Relaxed point defects in AgMg2GaTe4 (I-42m)

Each is one defect in a periodic cell, named by the atoms that it adds and removes. Nearby atoms may have rearranged, and its site needn't be the most stable one. Unless it was free, the lattice is the bulk crystal's, which may come from another functional.

One interstitial Se atom (Ag6Ga6Mg12SeTe24, charge -2), relaxed in r2SCAN+rVV10:
49
Lattice="3.2016 -9.6048 -6.1992 3.2016 9.6048 -6.1992 9.6048 -3.2016 6.1992" pbc="T T T"
Mg 6.36 -3.17 -9.476
Mg 6.447 3.167 -9.197
Te 7.805 -4.781 -7.784
Te 4.949 -1.488 -7.758
Te 8.092 1.466 -7.709
Te 4.858 4.861 -7.621
Te 11.118 -1.722 -7.198
Ga 6.004 -6.178 -6.4
Ag 3.362 -3.036 -6.163
Ga 6.469 0.029 -6.214
Ga 12.829 0.001 -6.093
Ga 6.407 6.422 -6.149
Ag 9.383 -3.464 -5.879
Te 7.474 -7.765 -5.112
Te 4.897 1.556 -4.717
Te 4.936 8.031 -4.689
Te 11.196 -5.135 -4.581
Te 4.775 -4.75 -4.578
Te 14.424 -1.556 -4.647
Te 7.845 -1.524 -4.572
Te 11.282 1.553 -4.579
Te 7.992 4.973 -4.624
Se 9.485 -9.725 -3.576
Mg 9.521 -7.059 -3.277
Mg 12.823 -3.304 -3.243
Mg 6.82 -9.686 -3.096
Mg 6.378 3.282 -3.099
Mg 9.627 -0.051 -3.039
Mg 3.188 0.125 -3.023
Mg 12.809 3.257 -3.017
Mg 6.464 -3.293 -2.941
Te 1.39 1.856 -1.794
Te 8.239 -5.049 -1.716
Te 11.242 -1.8 -1.597
Te 11.054 4.862 -1.566
Te 4.704 -1.68 -1.502
Te 8.057 1.695 -1.54
Te 11.253 -7.973 -1.211
Ga 9.835 -3.576 -0.198
Ag 0.077 0.047 -0.104
Ga 9.6 3.253 -0.063
Ag 6.445 -6.338 0.027
Ag 6.389 0.048 -0.048
Ag 12.709 -0.016 0.022
Te 8.242 -2.08 1.041
Te 10.972 1.624 1.487
Te 11.28 -4.789 1.615
Mg 8.99 -0.026 2.853
Mg 6.362 -2.765 3.085

One interstitial Se atom (Ag6Ga6Mg12SeTe24), relaxed in r2SCAN+rVV10:
49
Lattice="3.2016 -9.6048 -6.1992 3.2016 9.6048 -6.1992 9.6048 -3.2016 6.1992" pbc="T T T"
Mg 6.3 -3.378 -9.281
Mg 9.506 -0.025 -9.295
Te 4.934 4.97 -7.849
Te 4.893 -1.559 -7.656
Te 11.252 -1.497 -7.725
Te 7.879 1.523 -7.669
Te 7.956 -4.84 -7.564
Ag 9.369 -2.857 -6.227
Ga 6.346 0.014 -6.164
Ga 12.763 0.005 -6.18
Ga 6.354 6.432 -6.178
Ga 6.426 -6.41 -6.124
Ag 15.889 -3.28 -6.055
Te 10.955 -4.61 -4.774
Te 4.873 -4.871 -4.671
Te 4.805 1.549 -4.694
Te 11.225 1.557 -4.72
Te 7.889 4.899 -4.706
Te 7.91 -7.936 -4.591
Te 14.247 -1.535 -4.648
Te 4.769 7.829 -4.625
Te 7.805 -1.41 -4.549
Se 13.298 -6.895 -4.264
Mg 3.205 -6.438 -3.137
Mg 9.671 -6.416 -3.075
Mg 12.801 -3.348 -3.138
Mg 9.607 0.077 -3.058
Mg 6.311 3.275 -3.101
Mg 6.362 -3.233 -3.016
Mg 3.148 0.033 -3.028
Te 11.066 -1.789 -1.637
Te 11.155 -8.138 -1.46
Te 8.086 -4.756 -1.475
Te 4.705 -1.648 -1.452
Te 7.981 1.712 -1.516
Te 11.064 4.792 -1.541
Te 1.653 1.558 -1.267
Ag 13.092 -0.283 -0.613
Ga 9.261 3.513 -0.158
Ag 6.345 -6.369 -0.024
Ag 12.773 -6.399 0.028
Ga 9.574 -3.185 0.018
Ag 6.342 0.052 0.045
Te 11.116 -4.689 1.517
Te 8.105 -1.586 1.49
Te 11.88 0.792 1.647
Mg 6.383 -3.122 3.023
Mg 9.53 -6.358 3.059
Mg 9.733 -0.095 3.196

One interstitial Se atom (Ag6Ga6Mg12SeTe24, charge +2), relaxed in r2SCAN+rVV10:
49
Lattice="3.2016 -9.6048 -6.1992 3.2016 9.6048 -6.1992 9.6048 -3.2016 6.1992" pbc="T T T"
Mg 6.426 -3.258 -9.305
Mg 9.463 0.063 -9.346
Mg 5.952 3.079 -9.273
Se 7.24 0.979 -8.195
Te 7.943 -4.916 -7.679
Te 11.123 -1.464 -7.74
Te 4.775 4.916 -7.678
Te 4.83 -1.716 -7.59
Ga 6.553 -6.593 -6.25
Ag 9.636 -3.263 -6.217
Ga 12.717 -0.06 -6.239
Ga 6.26 -0.078 -6.114
Te 14.17 -1.68 -4.795
Te 7.984 -1.492 -4.779
Te 8.03 -8.087 -4.721
Te 11.24 -4.932 -4.689
Te 11.246 1.499 -4.716
Te 4.853 1.565 -4.705
Te 4.857 7.88 -4.729
Te 7.859 4.895 -4.634
Te 4.965 -5.147 -4.547
Mg 9.675 -6.536 -3.092
Mg 6.477 -3.09 -3.126
Mg 3.252 -0.016 -3.067
Mg 9.599 -0.014 -3.068
Mg 12.711 3.227 -3.085
Mg 9.529 6.459 -3.052
Mg 12.774 -3.349 -3.04
Mg 6.422 3.136 -3.044
Te 5.605 -6.388 -1.947
Te 8.307 -4.579 -1.595
Te 4.757 -1.725 -1.502
Te 11.204 -1.66 -1.505
Te 1.685 1.595 -1.468
Te 8.1 1.635 -1.479
Te 11.045 4.738 -1.503
Te 11.176 -8.165 -1.404
Ag 6.492 -0.104 -0.054
Ga 3.19 -3.215 -0.029
Ag 12.758 0.042 0.037
Ga 9.591 3.183 0.024
Ag 12.792 6.325 -0.023
Ag 12.722 -6.481 0.141
Ga 9.728 -3.083 0.103
Ag 6.915 -5.826 0.514
Te 11.101 1.669 1.54
Te 11.128 -4.727 1.582
Te 8.09 -1.692 1.562
Mg 9.652 -0.037 3.144

One interstitial Se atom (Ag6Ga6Mg12SeTe24, charge -1, atomic moments summing to 0.6 μB), relaxed in r2SCAN+rVV10:
49
Lattice="3.2016 -9.6048 -6.1992 3.2016 9.6048 -6.1992 9.6048 -3.2016 6.1992" pbc="T T T"
Mg 6.519 -3.156 -9.354
Mg 9.717 -0.249 -9.283
Mg 6.431 3.152 -9.29
Te 10.232 -2.604 -7.94
Te 8.085 1.488 -7.79
Te 4.868 4.897 -7.798
Te 5.04 -1.399 -7.749
Te 7.843 -4.929 -7.65
Ga 6.274 -6.485 -6.258
Ga 6.506 0.131 -6.209
Ag 3.233 3.289 -6.197
Ag 3.543 -2.864 -5.979
Ag 9.258 -3.506 -5.541
Te 8.052 4.874 -4.948
Te 4.796 7.995 -4.915
Te 7.821 -7.985 -4.764
Te 11.354 1.562 -4.783
Te 14.363 -1.543 -4.749
Te 4.973 1.67 -4.713
Te 4.9 -4.897 -4.646
Te 11.296 -5.033 -4.544
Te 7.862 -1.392 -4.535
Mg 6.418 -3.231 -3.062
Mg 12.822 -3.201 -3.13
Mg 3.278 0.119 -3.148
Mg 9.705 0.087 -3.097
Mg 6.511 3.427 -3.135
Mg 9.407 6.588 -3.109
Mg 9.625 -6.726 -3.04
Se 9.15 -10.059 -2.168
Te 8.249 -4.726 -1.632
Te 4.725 -1.644 -1.57
Te 1.562 1.671 -1.632
Te 10.984 4.783 -1.645
Te 11.223 -1.62 -1.527
Te 8.076 1.731 -1.549
Te 11.558 -7.733 -1.313
Ag 6.558 -6.386 -0.199
Ga 3.192 -3.182 -0.078
Ga 9.667 -3.156 -0.064
Ga 9.935 -9.356 -0.021
Ag 6.404 0.04 -0.049
Ga 9.603 3.236 -0.032
Te 8.087 -1.686 1.403
Te 11.17 -4.622 1.522
Te 11.144 1.73 1.488
Mg 9.59 -6.318 3.062
Mg 9.489 0.09 3.056
Ag 9.493 -3.211 5.992

One interstitial Se atom (Ag6Ga6Mg12SeTe24, charge +1, atomic moments summing to 0.6 μB), relaxed in r2SCAN+rVV10:
49
Lattice="3.2016 -9.6048 -6.1992 3.2016 9.6048 -6.1992 9.6048 -3.2016 6.1992" pbc="T T T"
Mg 6.258 -3.15 -9.361
Mg 9.547 0.002 -9.288
Mg 6.387 3.165 -9.326
Te 4.943 4.978 -7.809
Te 7.793 -4.837 -7.653
Te 4.804 -1.497 -7.668
Te 11.237 -1.507 -7.696
Te 7.905 1.545 -7.678
Ag 3.622 2.805 -6.85
Ag 9.444 -3.057 -6.255
Ga 6.397 -0.016 -6.234
Ga 12.744 0.014 -6.167
Ag 9.549 3.242 -6.182
Ga 6.392 6.44 -6.158
Ga 6.315 -6.417 -6.121
Ag 15.902 -3.213 -6.082
Te 7.88 -7.915 -4.652
Te 4.816 -4.849 -4.669
Te 11.026 -4.762 -4.745
Te 11.214 1.554 -4.694
Te 7.903 4.912 -4.666
Te 4.815 7.917 -4.673
Te 7.837 -1.503 -4.649
Te 14.23 -1.525 -4.646
Te 4.901 1.473 -4.641
Te 2.618 3.896 -4.515
Mg 12.713 -3.244 -3.124
Mg 9.538 0.064 -3.112
Mg 12.736 3.233 -3.127
Mg 6.339 3.289 -3.069
Mg 9.553 -6.418 -3.031
Mg 6.332 -3.209 -3.039
Mg 3.11 0.041 -3.009
Te 11.016 -1.702 -1.56
Te 11.093 -8.109 -1.458
Te 8.037 -4.705 -1.457
Te 4.694 -1.633 -1.462
Te 7.974 1.689 -1.492
Te 11.094 4.772 -1.495
Te 1.558 1.642 -1.354
Ga 9.352 3.414 -0.142
Ag 12.737 -6.393 0.017
Ga 9.55 -3.185 0.057
Ag 6.337 0.022 0.057
Te 11.101 -4.688 1.53
Te 8.095 -1.576 1.523
Se 10.263 2.505 1.957
Mg 6.399 -3.122 3.086
Mg 9.684 0.07 3.101
